Relaxed structures: P-43n Ag3PO4(110) on F-43m AlSb(110)

1 cell of Ag3PO4(110) on 2 of AlSb(110), with [001] along [001]; the film is strained by +3.1% and +3.1% in the plane and −5.1% along its normal. The learned potential PET-MAD placed the film on the substrate, for up to three pairs of terminations. DFT then relaxed up to 6 Å on each side of the interface, with the rest of the substrate held and the rest of the film rigid, and the same atoms of each slab alone.

The interface (36 Ag, 22 Al, 48 O, 12 P and 22 Sb atoms), relaxed in r2SCAN+rVV10:
140
Lattice="0 6.1652 0 -8.7189 0 0 0 0 60.48" pbc="T T F"
Sb -6.543 1.735 7.057
Sb -2.184 1.735 7.057
Al -4.366 0.486 7.867
Al -0.007 0.486 7.867
Al -6.537 3.056 9.384
Al -2.177 3.056 9.384
Sb -8.717 4.606 9.523
Sb -4.357 4.606 9.523
Sb -6.538 1.57 11.637
Sb -2.178 1.57 11.637
Al -4.36 0.02 11.683
Al -0.001 0.02 11.683
Al -6.539 3.083 13.84
Al -2.18 3.083 13.84
Sb -4.359 4.624 13.84
Sb 0 4.624 13.84
Al -4.359 0 16.019
Al 0 0 16.019
Sb -6.539 1.541 16.019
Sb -2.18 1.541 16.019
Al -6.539 3.083 18.199
Al -2.18 3.083 18.199
Sb -4.359 4.624 18.199
Sb 0 4.624 18.199
Al -4.359 0 20.379
Al 0 0 20.379
Sb -6.539 1.541 20.379
Sb -2.18 1.541 20.379
Al -6.539 3.083 22.559
Al -2.18 3.083 22.559
Sb -4.359 4.624 22.559
Sb 0 4.624 22.559
Al -4.365 0.012 24.715
Al -0.001 0.006 24.74
Sb -2.18 1.531 24.742
Sb -6.548 1.565 24.741
Al -2.182 3.035 26.946
Al -6.566 3.149 26.913
Sb -4.323 4.605 26.853
Sb -0.065 4.64 26.934
Sb -6.549 1.233 28.79
Al -4.08 0.046 28.949
Al -0.238 6.126 29.165
Sb -2.117 1.813 29.318
Ag -7.107 3.493 30.054
O -4.072 5.132 30.315
O -0.253 5.088 30.579
Ag -4.509 2.198 30.764
O -6.323 5.075 31.366
Ag -7.08 1.157 31.477
P -4.824 5.163 31.679
P -0.613 5.193 32.137
Ag -1.835 1.901 32.162
O -2.05 5.63 32.272
O -4.577 0.315 32.429
O -4.388 3.89 32.444
O -0.37 3.771 32.7
O -8.424 0.072 32.808
Ag -6.843 3.317 33.096
Ag -4.556 1.746 34.123
Ag -3.261 4.86 34.154
O -1.971 1.832 34.68
O -6.198 4.905 34.687
Ag -7.301 0.866 34.763
Ag -0.805 3.92 35.068
O -0.601 0.005 35.872
P -1.867 0.899 35.915
O -7.485 3.078 35.873
P -6.224 3.981 35.917
O -4.958 3.087 35.959
O -3.129 6.163 35.958
Ag -5.083 0.849 36.876
Ag -2.981 3.932 36.854
O -1.844 1.806 37.171
O -6.246 4.886 37.174
Ag -8.406 2.384 37.923
Ag -8.405 5.458 37.922
O -6.247 1.804 38.672
O -1.844 4.888 38.675
Ag -2.974 0.847 39
Ag -5.092 3.929 38.982
O -4.96 0.005 39.887
P -6.226 0.899 39.93
O -3.126 3.078 39.887
P -1.865 3.981 39.931
O -0.599 3.087 39.973
O -7.489 6.163 39.972
Ag -0.724 0.849 40.89
Ag -7.341 3.932 40.868
O -6.203 1.806 41.185
O -1.886 4.886 41.188
Ag -4.046 2.384 41.938
Ag -4.046 5.458 41.936
O -1.888 1.804 42.686
O -6.203 4.888 42.69
Ag -7.333 0.847 43.014
Ag -0.732 3.929 42.996
O -0.601 0.005 43.901
P -1.867 0.899 43.944
O -7.485 3.078 43.901
P -6.224 3.981 43.945
O -4.958 3.087 43.988
O -3.129 6.163 43.986
Ag -5.083 0.849 44.904
Ag -2.981 3.932 44.882
O -1.844 1.806 45.2
O -6.246 4.886 45.203
Ag -8.406 2.384 45.952
Ag -8.405 5.458 45.951
O -6.247 1.804 46.701
O -1.844 4.888 46.704
Ag -2.974 0.847 47.029
Ag -5.092 3.929 47.011
O -4.96 0.005 47.915
O -3.126 3.078 47.915
P -6.226 0.899 47.958
O -0.599 3.087 48.002
P -1.865 3.981 47.96
O -7.489 6.163 48
Ag -0.794 0.905 48.927
Ag -7.291 3.934 48.878
O -6.214 1.792 49.239
O -1.877 4.894 49.221
Ag -4.11 2.013 50.023
Ag -3.975 5.12 49.963
O -6.048 4.873 50.629
O -2.033 1.77 50.762
Ag -7.524 0.957 50.949
Ag -0.5 4.36 50.931
P -1.942 0.947 52.087
O -7.476 3.436 52.053
P -6.131 4.227 52.05
O -3.048 6.039 52.127
O -0.541 0.307 52.185
O -5.011 3.159 52.223
Ag -2.806 3.958 52.642
Ag -5.32 1.075 52.665
O -6.067 5.301 53.119
O -2.188 1.916 53.296
Ag -0.262 2.892 53.435

The strained slab of P-43n Ag3PO4(110) alone (36 Ag, 48 O and 12 P atoms), relaxed in r2SCAN+rVV10:
96
Lattice="0 6.1652 0 -8.7189 0 0 0 0 36" pbc="T T F"
Ag -7.953 4.957 6.517
O -6.021 2.482 6.747
O -1.704 5.444 6.862
Ag -5.268 4.395 7.219
Ag -2.711 1.205 7.287
O -4.985 0.313 7.534
O -3.015 3.377 7.631
O -7.489 0.641 7.712
P -6.119 1.355 7.776
O -0.514 3.481 7.911
P -1.823 4.328 7.918
Ag -0.481 1.175 8.985
Ag -7.415 3.966 9.105
O -5.958 1.94 9.224
O -2 4.984 9.323
Ag -3.858 2.358 9.841
Ag -4.09 5.491 9.834
O -1.788 1.973 10.677
O -6.142 5.054 10.674
Ag -7.204 1.032 11.011
Ag -0.714 4.132 11.066
O -0.511 0.178 11.906
P -1.776 1.072 11.95
O -7.395 3.251 11.907
O -3.039 0.171 11.992
O -4.868 3.261 11.993
P -6.134 4.154 11.951
Ag -4.993 1.022 12.91
Ag -2.891 4.105 12.888
O -1.753 1.979 13.205
O -6.155 5.059 13.208
Ag -8.316 2.558 13.957
Ag -8.315 5.631 13.956
O -6.157 1.977 14.706
O -1.753 5.062 14.71
Ag -2.883 1.02 15.034
Ag -5.001 4.103 15.016
O -4.87 0.178 15.921
O -3.036 3.251 15.921
O -7.398 0.171 16.006
P -6.136 1.072 15.964
O -0.509 3.261 16.008
P -1.775 4.154 15.965
Ag -0.634 1.022 16.924
Ag -7.25 4.105 16.902
O -6.113 1.979 17.219
O -1.796 5.059 17.222
Ag -3.956 2.558 17.972
Ag -3.956 5.631 17.971
O -1.798 1.977 18.72
O -6.113 5.062 18.724
Ag -7.243 1.02 19.048
Ag -0.642 4.103 19.031
O -0.511 0.178 19.935
O -7.395 3.251 19.935
O -3.039 0.171 20.02
P -1.776 1.072 19.978
O -4.868 3.261 20.022
P -6.134 4.154 19.98
Ag -4.993 1.022 20.938
Ag -2.891 4.105 20.916
O -1.753 1.979 21.234
O -6.155 5.059 21.237
Ag -8.316 2.558 21.986
Ag -8.315 5.631 21.985
O -6.157 1.977 22.735
O -1.753 5.062 22.738
Ag -5.001 4.103 23.045
Ag -2.883 1.02 23.063
O -4.87 0.178 23.949
O -3.036 3.251 23.949
O -7.398 0.171 24.034
P -6.136 1.072 23.992
O -0.509 3.261 24.036
P -1.775 4.154 23.994
Ag -7.201 4.107 24.912
Ag -0.703 1.079 24.961
O -6.124 1.965 25.273
O -1.787 5.067 25.255
Ag -3.885 5.294 25.997
Ag -4.02 2.187 26.057
O -5.958 5.046 26.663
O -1.943 1.943 26.796
Ag -7.434 1.131 26.983
Ag -0.41 4.533 26.965
P -1.851 1.121 28.121
O -7.386 3.61 28.088
P -6.041 4.401 28.084
O -2.957 0.048 28.162
O -0.451 0.481 28.219
O -4.921 3.333 28.257
Ag -5.229 1.249 28.7
Ag -2.716 4.132 28.676
O -5.977 5.475 29.153
O -2.098 2.09 29.33
Ag -0.171 3.066 29.469
